Relaxed structures: Y3Si4

In Y3Si4, one Si atom in 16 (next to 2 Si) was replaced by Ga or Ge. All runs used one cell of 28 atoms, in which the atoms and the lattice relaxed.

Ga substituting for Si (next to 2 Si) in Y3Si4 (Cmcm), 1 in 16, relaxed in PBEsol:
28
Lattice="-1.9672 5.2277 0 7.8677 -0.0004 0 -3.9339 0.0002 -13.5586" pbc="T T T"
Si -0.008 0.002 -13.553
Y -3.948 3.269 -12.247
Y 0.013 3.278 -12.245
Si -1.968 1.038 -12.146
Si 1.968 1.053 -12.129
Y 0.007 0.203 -10.169
Y 3.927 0.165 -10.169
Ga -1.973 2.529 -10.169
Si 1.969 2.501 -10.169
Si -1.968 1.038 -8.192
Si 1.968 1.053 -8.209
Y 0.013 3.278 -8.093
Y 3.92 3.269 -8.091
Si -0.008 0.002 -6.785
Si 3.941 0.004 -6.777
Y 1.967 1.946 -5.436
Y -1.966 1.954 -5.428
Si 0.002 4.175 -5.343
Si 3.932 4.176 -5.341
Si 0.001 2.728 -3.388
Si 3.934 2.728 -3.391
Y -1.967 5.041 -3.39
Y 1.967 5.041 -3.39
Y 1.967 1.953 -1.351
Si -0.001 4.176 -1.438
Si 3.936 4.175 -1.436
Y 5.901 1.946 -1.344
Si 0.007 0.005 -0.002

Ge substituting for Si (next to 2 Si) in Y3Si4 (Cmcm), 1 in 16, relaxed in PBEsol:
28
Lattice="-1.967 5.2153 0 7.8676 -0.0001 0 -3.9338 0.0001 -13.5831" pbc="T T T"
Y -3.943 3.274 -12.259
Y 0.008 3.28 -12.258
Si -1.966 1.041 -12.177
Si 1.966 1.06 -12.147
Y -0.005 0.225 -10.187
Y 3.939 0.203 -10.187
Si 1.969 2.517 -10.187
Ge -1.969 2.565 -10.187
Si -1.966 1.041 -8.197
Si 1.966 1.06 -8.228
Y 0.008 3.28 -8.117
Y 3.925 3.274 -8.116
Si -1.967 5.208 -6.779
Si 1.967 5.214 -6.785
Y 1.967 1.935 -5.451
Y -1.967 1.939 -5.447
Si 0.002 4.15 -5.349
Si 3.932 4.153 -5.35
Si 0 2.7 -3.395
Si 3.934 2.7 -3.396
Y -1.967 5.012 -3.397
Y 1.967 5.012 -3.395
Si -0.002 4.153 -1.442
Si 3.936 4.15 -1.442
Y 1.967 1.939 -1.345
Y 5.901 1.934 -1.341
Si -1.967 5.214 -0.007
Si 1.967 5.208 -0.012
